Relaxed point defects in Mn10Ge3Si3 (P-62m)

Each is one defect in a periodic cell, named by the atoms that it adds and removes. Nearby atoms may have rearranged, and its site needn't be the most stable one. Unless it was free, the lattice is the bulk crystal's, which may come from another functional.

One Mn vacancy (Ge18Mn59Si18, net moment 172.9 μB), relaxed in r2SCAN:
95
Lattice="0 0 -9.827 0 -12.2399 0 -10.6001 6.12 0" pbc="T T T"
Ge -2.074 -8.545 -9.772
Mn -4.367 -7.59 -9.815
Mn -8.91 -6.106 -9.815
Ge -6.359 -6.117 -9.814
Ge -2.119 -3.68 -9.825
Ge -9.229 -3.644 -9.772
Ge -5.661 -2.444 -9.825
Ge -9.897 -0.051 -9.772
Ge -2.82 0.005 -9.825
Mn -7.924 1.457 -9.815
Ge -5.652 2.446 -9.814
Ge -9.19 3.672 -9.814
Mn -3.509 -10.182 -8.574
Mn -7.094 -4.068 -8.574
Mn -3.533 -2.04 -8.577
Mn -10.597 2.01 -8.574
Mn -7.067 4.08 -8.569
Si -1.39 -9.812 -7.391
Si -4.928 -8.543 -7.372
Si -7.804 -6.116 -7.372
Mn -5.255 -6.121 -7.362
Si -0.736 -6.13 -7.391
Mn -2.682 -4.642 -7.382
Si -4.942 -3.693 -7.383
Si -8.474 -2.418 -7.391
Si -1.398 -2.433 -7.383
Mn -6.213 -1.476 -7.382
Si -4.261 0.006 -7.383
Mn -1.705 -0.002 -7.382
Mn -6.207 1.492 -7.362
Si -8.468 2.42 -7.372
Mn -9.738 4.629 -7.362
Mn -2.675 -7.617 -7.345
Mn -9.733 -4.628 -7.345
Mn -8.792 0.005 -7.345
Mn 0 -8.16 -6.3
Mn -7.061 -4.074 -6.162
Mn -0.008 -4.078 -6.162
Mn -3.533 -2.04 -6.166
Mn -3.531 2.032 -6.162
Mn -7.067 4.08 -6.161
Mn -0.855 -10.762 -4.889
Ge -2.111 -8.561 -4.925
Mn -4.38 -7.597 -4.909
Mn -8.898 -6.115 -4.909
Ge -6.354 -6.119 -4.908
Mn -1.826 -6.118 -4.889
Mn -4.391 -4.64 -4.917
Ge -9.197 -3.668 -4.925
Ge -2.127 -3.68 -4.915
Ge -5.657 -2.438 -4.915
Mn -7.919 -1.48 -4.889
Mn -0.853 -1.483 -4.917
Ge -9.892 -0.011 -4.925
Mn -5.356 0.002 -4.917
Ge -2.816 -0.002 -4.915
Mn -7.922 1.472 -4.909
Ge -5.656 2.443 -4.908
Ge -9.19 3.677 -4.908
Mn -3.527 -10.199 -3.662
Mn 0 -8.16 -3.666
Mn -7.071 -4.075 -3.662
Mn -0.002 -4.086 -3.662
Mn -3.533 -2.04 -3.663
Mn -7.067 4.08 -3.657
Si -1.392 -9.815 -2.459
Si -4.931 -8.541 -2.454
Mn -2.671 -7.621 -2.46
Si -7.804 -6.119 -2.454
Mn -5.254 -6.119 -2.452
Si -0.737 -6.128 -2.459
Mn -9.731 -4.623 -2.46
Mn -2.677 -4.635 -2.46
Si -4.939 -3.696 -2.458
Si -8.471 -2.418 -2.459
Si -1.397 -2.429 -2.458
Mn -6.209 -1.484 -2.46
Mn -8.798 0.004 -2.46
Si -4.265 0.005 -2.458
Mn -1.714 -0.001 -2.46
Mn -6.206 1.49 -2.452
Si -8.465 2.421 -2.454
Mn -9.74 4.629 -2.452
Mn -3.533 -2.04 -1.253
Mn -3.527 -10.182 -1.249
Mn 0 -8.16 -1.191
Mn -7.085 -4.083 -1.249
Mn -10.588 2.026 -1.249
Mn -7.067 4.08 -1.249
Mn -0.864 -10.755 -0.036
Mn -1.816 -6.114 -0.036
Mn -4.387 -4.641 -0.009
Mn -7.921 -1.491 -0.036
Mn -0.854 -1.479 -0.009
Mn -5.359 0 -0.009

One Ge vacancy (Ge17Mn60Si18, net moment 177 μB), relaxed in r2SCAN:
95
Lattice="0 0 -9.827 0 -12.2399 0 -10.6001 6.12 0" pbc="T T T"
Mn -7.039 -8.095 -8.572
Mn -7.039 -4.145 -8.572
Mn -10.594 -2.053 -8.58
Mn -3.538 -2.038 -8.571
Mn -3.538 2.038 -8.571
Mn -10.594 2.053 -8.58
Si -1.4 -9.817 -7.372
Si -4.932 -8.527 -7.378
Mn -2.67 -7.606 -7.372
Si -7.788 -6.12 -7.38
Si -0.726 -6.12 -7.376
Mn -9.745 -4.635 -7.367
Mn -2.67 -4.634 -7.372
Si -4.932 -3.713 -7.378
Si -8.453 -2.434 -7.382
Si -1.4 -2.423 -7.372
Mn -6.196 -1.497 -7.367
Mn -8.771 0 -7.375
Si -4.269 0 -7.366
Mn -1.722 0 -7.368
Mn -6.196 1.497 -7.367
Si -8.453 2.434 -7.382
Mn -9.745 4.635 -7.367
Mn -5.268 -6.12 -7.345
Mn -3.531 -10.199 -6.165
Mn -7.067 -4.07 -6.161
Mn -10.593 -2.04 -6.167
Mn -3.531 -2.041 -6.165
Mn -10.593 2.04 -6.167
Mn -7.067 4.07 -6.161
Mn -0.854 -10.761 -4.914
Ge -2.12 -8.56 -4.914
Mn -4.385 -7.602 -4.914
Mn -8.885 -6.12 -4.914
Ge -6.352 -6.12 -4.914
Mn -1.82 -6.12 -4.914
Mn -4.385 -4.638 -4.914
Ge -9.19 -3.682 -4.914
Ge -2.12 -3.68 -4.914
Ge -5.65 -2.441 -4.914
Mn -7.919 -1.482 -4.914
Mn -0.854 -1.479 -4.914
Ge -9.88 0 -4.914
Mn -5.359 0 -4.914
Ge -2.82 0 -4.914
Mn -7.919 1.482 -4.914
Ge -5.65 2.441 -4.914
Ge -9.19 3.682 -4.914
Mn -3.531 -10.199 -3.662
Mn -7.067 -4.07 -3.666
Mn -10.593 -2.04 -3.66
Mn -3.531 -2.041 -3.662
Mn -10.593 2.04 -3.66
Mn -7.067 4.07 -3.666
Si -1.4 -9.817 -2.455
Mn -2.67 -7.606 -2.455
Mn -5.268 -6.12 -2.482
Si -0.726 -6.12 -2.451
Mn -9.745 -4.635 -2.46
Mn -2.67 -4.634 -2.455
Si -1.4 -2.423 -2.455
Mn -6.196 -1.497 -2.46
Mn -8.771 0 -2.452
Si -4.269 0 -2.461
Mn -1.722 0 -2.459
Mn -6.196 1.497 -2.46
Mn -9.745 4.635 -2.46
Si -4.932 -8.527 -2.449
Si -7.788 -6.12 -2.447
Si -4.932 -3.713 -2.449
Si -8.453 -2.434 -2.445
Si -8.453 2.434 -2.445
Mn -7.039 -8.095 -1.255
Mn -7.039 -4.145 -1.255
Mn -3.538 -2.038 -1.256
Mn -3.538 2.038 -1.256
Mn -10.594 -2.053 -1.247
Mn -10.594 2.053 -1.247
Mn -0.845 -10.758 0
Ge -2.15 -8.556 0
Mn -4.452 -7.523 0
Mn -8.768 -6.12 0
Mn -1.83 -6.12 0
Mn -4.452 -4.717 0
Ge -9.166 -3.704 0
Ge -2.15 -3.684 0
Ge -5.656 -2.469 0
Mn -7.921 -1.485 0
Mn -0.845 -1.482 0
Ge -9.887 0 0
Mn -5.377 0 0
Ge -2.818 0 0
Mn -7.921 1.485 0
Ge -5.656 2.469 0
Ge -9.166 3.704 0

One Si vacancy (Ge18Mn60Si17, net moment 177.1 μB), relaxed in r2SCAN:
95
Lattice="0 0 -9.827 0 -12.2399 0 -10.6001 6.12 0" pbc="T T T"
Mn -0.857 -10.761 -9.823
Ge -6.383 -6.12 -9.777
Ge -9.188 -3.689 -9.811
Mn -0.857 -1.479 -9.823
Mn -5.365 0 -9.824
Ge -9.188 3.689 -9.811
Mn -3.537 -10.196 -8.575
Mn -7.063 -8.161 -8.586
Mn -0.001 -8.158 -8.578
Mn -7.063 -4.079 -8.586
Mn -0.001 -4.082 -8.578
Mn -3.537 -2.044 -8.575
Si -1.393 -9.815 -7.37
Si -4.94 -8.527 -7.37
Mn -2.678 -7.61 -7.37
Mn -5.27 -6.12 -7.37
Si -0.737 -6.12 -7.37
Mn -9.724 -4.678 -7.37
Mn -2.678 -4.63 -7.37
Si -4.94 -3.713 -7.37
Si -8.471 -2.443 -7.37
Si -1.393 -2.425 -7.37
Mn -6.206 -1.491 -7.37
Mn -8.776 0 -7.37
Si -4.269 0 -7.37
Mn -1.72 0 -7.37
Mn -6.206 1.491 -7.37
Si -8.471 2.443 -7.37
Mn -9.724 4.678 -7.37
Mn -3.537 -10.196 -6.165
Mn -7.063 -8.161 -6.154
Mn -0.001 -8.158 -6.162
Mn -7.063 -4.079 -6.154
Mn -0.001 -4.082 -6.162
Mn -3.537 -2.044 -6.165
Ge -6.383 -6.12 -4.963
Mn -0.857 -10.761 -4.918
Ge -2.126 -8.56 -4.913
Mn -4.39 -7.592 -4.907
Mn -1.824 -6.12 -4.914
Mn -4.39 -4.648 -4.907
Ge -9.188 -3.689 -4.93
Ge -2.126 -3.68 -4.913
Ge -5.659 -2.44 -4.907
Mn -7.926 -1.481 -4.909
Mn -0.857 -1.479 -4.918
Ge -9.886 0 -4.913
Mn -5.365 0 -4.917
Ge -2.823 0 -4.913
Mn -7.926 1.481 -4.909
Ge -5.659 2.44 -4.907
Ge -9.188 3.689 -4.93
Mn -8.912 -6.12 -4.797
Mn -7.07 -4.08 -3.658
Mn -10.598 -2.04 -3.663
Mn -3.535 -2.041 -3.661
Mn -10.598 2.04 -3.663
Mn -3.535 2.041 -3.661
Mn -7.07 4.08 -3.658
Si -1.402 -9.812 -2.457
Si -4.935 -8.539 -2.457
Mn -2.677 -7.605 -2.457
Si -7.806 -6.12 -2.457
Mn -5.277 -6.12 -2.457
Si -0.734 -6.12 -2.457
Mn -9.744 -4.614 -2.457
Mn -2.677 -4.634 -2.457
Si -4.935 -3.701 -2.457
Si -8.465 -2.421 -2.457
Si -1.402 -2.428 -2.457
Mn -6.203 -1.489 -2.457
Mn -8.787 0 -2.457
Si -4.265 0 -2.457
Mn -1.712 0 -2.457
Mn -6.203 1.489 -2.457
Si -8.465 2.421 -2.457
Mn -9.744 4.614 -2.457
Mn -7.07 -4.08 -1.256
Mn -10.598 -2.04 -1.251
Mn -3.535 -2.041 -1.253
Mn -10.598 2.04 -1.251
Mn -3.535 2.041 -1.253
Mn -7.07 4.08 -1.256
Mn -8.912 -6.12 -0.116
Ge -2.126 -8.56 -0.001
Mn -4.39 -7.592 -0.007
Mn -1.824 -6.12 0
Mn -4.39 -4.648 -0.007
Ge -2.126 -3.68 -0.001
Ge -5.659 -2.44 -0.007
Mn -7.926 -1.481 -0.004
Ge -9.886 0 -0.001
Ge -2.823 0 -0.001
Mn -7.926 1.481 -0.004
Ge -5.659 2.44 -0.007
